Relaxed structures: R-3m Bi2Se3(0001) on R-3m NaInS2(10-11)

7 cells of Bi2Se3(0001) on 4 of NaInS2(10-11), with [10-10] along [01-1-1]; the film is strained by +2.0% and −4.7% in the plane and +1.6% along its normal. The learned potential PET-MAD placed the film on the substrate, for up to three pairs of terminations. DFT then relaxed up to 6 Å on each side of the interface, with the rest of the substrate held and the rest of the film rigid, and the same atoms of each slab alone.

The interface (42 Bi, 24 In, 24 Na, 48 S and 63 Se atoms), relaxed in r2SCAN+rVV10:
201
Lattice="-1.9038 6.6571 0 -13.3267 -6.6571 0 0 0 61.44" pbc="T T F"
Na -11.464 -3.022 6.532
Na -5.753 3.635 6.532
S -13.294 -1.043 6.928
S -5.679 -1.043 6.928
S -9.539 -1.166 6.989
S -3.827 5.491 6.989
In -13.341 -6.559 8.059
In -7.63 0.098 8.059
In -11.397 0.175 8.07
In -3.782 0.175 8.07
S -11.443 -4.712 8.7
S -9.5 1.886 8.744
S -5.732 1.945 8.7
S -1.885 1.886 8.744
Na -13.367 -2.717 9.437
Na -9.482 -2.739 9.448
Na -5.751 -2.717 9.437
Na -3.771 3.918 9.448
S -11.445 -0.771 10.435
S -7.596 -0.78 10.438
S -3.83 -0.771 10.435
S -1.885 5.877 10.438
In -13.326 0.911 11.21
In -9.52 0.898 11.188
In -5.711 0.911 11.21
In -1.905 0.898 11.188
S -13.327 -4.153 12.034
S -9.519 -4.153 12.034
S -7.615 2.504 12.034
S -3.808 2.504 12.034
Na -11.423 -2.178 12.818
Na -7.615 -2.178 12.818
Na -5.711 4.479 12.818
Na -1.904 4.479 12.818
S -13.327 -0.202 13.601
S -9.519 -0.202 13.601
S -5.711 -0.202 13.601
S -1.904 -0.202 13.601
In -13.327 -5.234 14.444
In -11.423 1.423 14.444
In -7.615 1.423 14.444
In -3.808 1.423 14.444
S -11.423 -3.609 15.286
S -7.615 -3.609 15.286
S -5.711 3.048 15.286
S -1.904 3.048 15.286
Na -13.327 -1.633 16.07
Na -9.519 -1.633 16.07
Na -5.711 -1.633 16.07
Na -3.808 5.024 16.07
S -13.327 -6.315 16.854
S -11.423 0.342 16.854
S -7.615 0.342 16.854
S -3.808 0.342 16.854
In -11.423 -4.69 17.696
In -9.519 1.967 17.696
In -5.711 1.967 17.696
In -1.904 1.967 17.696
S -13.327 -3.064 18.538
S -9.519 -3.064 18.538
S -7.615 3.593 18.538
S -3.808 3.593 18.538
Na -11.423 -1.089 19.322
Na -7.615 -1.089 19.322
Na -3.808 -1.089 19.322
Na -1.904 5.568 19.322
S -13.327 0.887 20.106
S -9.519 0.887 20.106
S -5.711 0.887 20.106
S -1.904 0.887 20.106
In -9.517 -4.166 20.922
In -3.807 2.485 20.934
In -13.323 -4.166 20.952
In -7.61 2.494 20.955
S -11.404 -2.49 21.709
S -7.62 -2.478 21.704
S -5.687 4.164 21.717
S -1.916 4.165 21.712
Na -9.463 -0.551 22.696
Na -1.868 -0.55 22.725
Na -13.372 -0.549 22.682
Na -5.737 -0.529 22.721
S -13.338 -5.174 23.396
S -11.405 1.443 23.396
S -7.629 1.506 23.408
S -3.795 1.446 23.46
In -11.423 -3.475 24.061
In -7.579 -3.389 24.072
In -5.709 3.221 24.086
In -1.881 3.244 24.083
S -13.286 -2.158 25.151
S -9.524 -2.213 25.165
S -5.674 -2.114 25.158
S -3.795 4.483 25.174
Na -11.429 -0.22 25.53
Na -3.78 -0.161 25.778
Se -11.773 -4.1 28.079
Se -7.699 -3.151 28.104
Se -14.813 -1.211 28.098
Se -6.605 0.671 28.085
Se -2.566 1.604 28.075
Se -10.721 -0.254 28.246
Se -5.559 4.473 28.154
Bi -14.089 -3.45 29.64
Bi -9.998 -2.575 29.683
Bi -5.953 -1.573 29.679
Bi -1.861 -0.633 29.703
Bi -13.086 0.338 29.737
Bi -8.904 1.318 29.732
Bi -4.855 2.205 29.7
Se -12.353 -1.946 31.633
Se -3.07 3.778 31.636
Se -13.437 -5.71 31.672
Se -8.273 -0.98 31.675
Se -4.189 -0.013 31.666
Se -11.229 1.874 31.655
Se -7.148 2.837 31.656
Bi -11.616 -4.189 33.612
Bi -7.536 -3.238 33.612
Bi -14.608 -1.336 33.612
Bi -10.528 -0.385 33.612
Bi -6.448 0.566 33.612
Bi -2.369 1.517 33.612
Bi -5.361 4.37 33.612
Se -13.945 -3.572 35.197
Se -9.865 -2.621 35.197
Se -5.786 -1.67 35.197
Se -1.706 -0.719 35.197
Se -12.857 0.232 35.197
Se -8.777 1.183 35.197
Se -4.698 2.134 35.197
Se -13.41 -5.731 37.988
Se -12.322 -1.927 37.988
Se -8.243 -0.976 37.988
Se -4.163 -0.025 37.988
Se -11.235 1.877 37.988
Se -7.155 2.828 37.988
Se -3.075 3.779 37.988
Bi -11.66 -4.164 39.574
Bi -7.581 -3.213 39.574
Bi -14.652 -1.311 39.574
Bi -10.572 -0.36 39.574
Bi -6.493 0.592 39.574
Bi -2.413 1.543 39.574
Bi -5.405 4.396 39.574
Se -13.994 -3.541 41.537
Se -9.914 -2.59 41.537
Se -5.835 -1.639 41.537
Se -1.755 -0.688 41.537
Se -12.906 0.263 41.537
Se -8.826 1.214 41.537
Se -4.747 2.165 41.537
Bi -13.338 -5.774 43.499
Bi -12.251 -1.97 43.499
Bi -8.171 -1.019 43.499
Bi -4.091 -0.068 43.499
Bi -11.163 1.834 43.499
Bi -7.083 2.785 43.499
Bi -3.003 3.736 43.499
Se -11.588 -4.206 45.085
Se -7.508 -3.255 45.085
Se -14.579 -1.353 45.085
Se -10.5 -0.402 45.085
Se -6.42 0.549 45.085
Se -2.341 1.5 45.085
Se -5.332 4.353 45.085
Se -14.045 -3.512 47.876
Se -9.965 -2.561 47.876
Se -5.886 -1.61 47.876
Se -1.806 -0.659 47.876
Se -12.957 0.292 47.876
Se -8.878 1.243 47.876
Se -4.798 2.194 47.876
Bi -13.383 -5.749 49.461
Bi -12.295 -1.945 49.461
Bi -8.215 -0.994 49.461
Bi -4.136 -0.043 49.461
Bi -11.207 1.86 49.461
Bi -7.127 2.811 49.461
Bi -3.048 3.762 49.461
Se -11.598 -4.204 51.399
Se -7.519 -3.253 51.399
Se -14.59 -1.351 51.399
Se -10.51 -0.4 51.399
Se -6.431 0.551 51.399
Se -2.351 1.502 51.399
Se -5.343 4.355 51.399
Bi -13.891 -3.612 53.355
Bi -9.811 -2.661 53.355
Bi -5.732 -1.71 53.355
Bi -1.652 -0.759 53.355
Bi -12.803 0.192 53.355
Bi -8.723 1.143 53.355
Bi -4.644 2.094 53.355
Se -13.225 -5.853 54.923
Se -12.137 -2.049 54.923
Se -8.057 -1.098 54.923
Se -3.978 -0.147 54.923
Se -11.049 1.755 54.923
Se -6.969 2.706 54.923
Se -2.89 3.657 54.923

The strained slab of R-3m Bi2Se3(0001) alone (42 Bi and 63 Se atoms), relaxed in r2SCAN+rVV10:
105
Lattice="-1.9038 6.6571 0 -13.3267 -6.6571 0 0 0 40.32" pbc="T T F"
Se -11.795 -4.085 6.772
Se -7.714 -3.133 6.772
Se -14.785 -1.232 6.771
Se -10.707 -0.282 6.773
Se -6.628 0.672 6.772
Se -2.547 1.622 6.771
Se -5.539 4.475 6.771
Bi -14.121 -3.472 8.339
Bi -10.04 -2.523 8.339
Bi -5.96 -1.569 8.338
Bi -1.882 -0.619 8.338
Bi -13.032 0.332 8.339
Bi -8.953 1.283 8.339
Bi -4.873 2.234 8.338
Se -13.42 -5.733 10.296
Se -12.332 -1.93 10.297
Se -8.253 -0.978 10.296
Se -4.173 -0.028 10.297
Se -11.244 1.874 10.296
Se -7.165 2.826 10.295
Se -3.086 3.778 10.297
Bi -11.63 -4.192 12.238
Bi -7.551 -3.241 12.238
Bi -14.622 -1.339 12.238
Bi -10.542 -0.388 12.238
Bi -6.463 0.563 12.238
Bi -2.383 1.514 12.238
Bi -5.375 4.367 12.238
Se -13.959 -3.575 13.823
Se -9.879 -2.624 13.823
Se -5.8 -1.673 13.823
Se -1.72 -0.722 13.823
Se -12.871 0.229 13.823
Se -8.792 1.18 13.823
Se -4.712 2.131 13.823
Se -13.425 -5.734 16.614
Se -12.337 -1.929 16.614
Se -8.257 -0.978 16.614
Se -4.178 -0.027 16.614
Se -11.249 1.875 16.614
Se -7.169 2.826 16.614
Se -3.09 3.777 16.614
Bi -11.675 -4.166 18.2
Bi -7.595 -3.215 18.2
Bi -14.666 -1.313 18.2
Bi -10.587 -0.362 18.2
Bi -6.507 0.589 18.2
Bi -2.428 1.54 18.2
Bi -5.419 4.393 18.2
Se -14.008 -3.544 20.163
Se -9.929 -2.593 20.163
Se -5.849 -1.642 20.163
Se -1.77 -0.691 20.163
Se -12.92 0.26 20.163
Se -8.841 1.211 20.163
Se -4.761 2.162 20.163
Bi -13.353 -5.777 22.125
Bi -12.265 -1.973 22.125
Bi -8.185 -1.022 22.125
Bi -4.106 -0.071 22.125
Bi -11.177 1.831 22.125
Bi -7.097 2.782 22.125
Bi -3.018 3.733 22.125
Se -11.602 -4.209 23.711
Se -7.522 -3.258 23.711
Se -14.594 -1.356 23.711
Se -10.514 -0.405 23.711
Se -6.434 0.546 23.711
Se -2.355 1.497 23.711
Se -5.347 4.35 23.711
Se -14.059 -3.514 26.502
Se -9.98 -2.563 26.502
Se -5.9 -1.613 26.502
Se -1.821 -0.661 26.502
Se -12.971 0.29 26.502
Se -8.892 1.241 26.502
Se -4.812 2.192 26.502
Bi -13.397 -5.751 28.087
Bi -12.309 -1.947 28.087
Bi -8.23 -0.996 28.087
Bi -4.15 -0.045 28.087
Bi -11.221 1.857 28.087
Bi -7.142 2.808 28.087
Bi -3.062 3.759 28.087
Se -11.613 -4.206 30.025
Se -7.533 -3.255 30.025
Se -14.604 -1.353 30.025
Se -10.525 -0.402 30.025
Se -6.445 0.549 30.025
Se -2.366 1.5 30.025
Se -5.357 4.353 30.025
Bi -13.905 -3.615 31.981
Bi -9.826 -2.664 31.981
Bi -5.746 -1.713 31.981
Bi -1.666 -0.762 31.981
Bi -12.817 0.189 31.981
Bi -8.738 1.14 31.981
Bi -4.658 2.091 31.981
Se -13.239 -5.856 33.549
Se -12.151 -2.052 33.549
Se -8.071 -1.101 33.549
Se -3.992 -0.15 33.549
Se -11.063 1.752 33.549
Se -6.984 2.703 33.549
Se -2.904 3.654 33.549
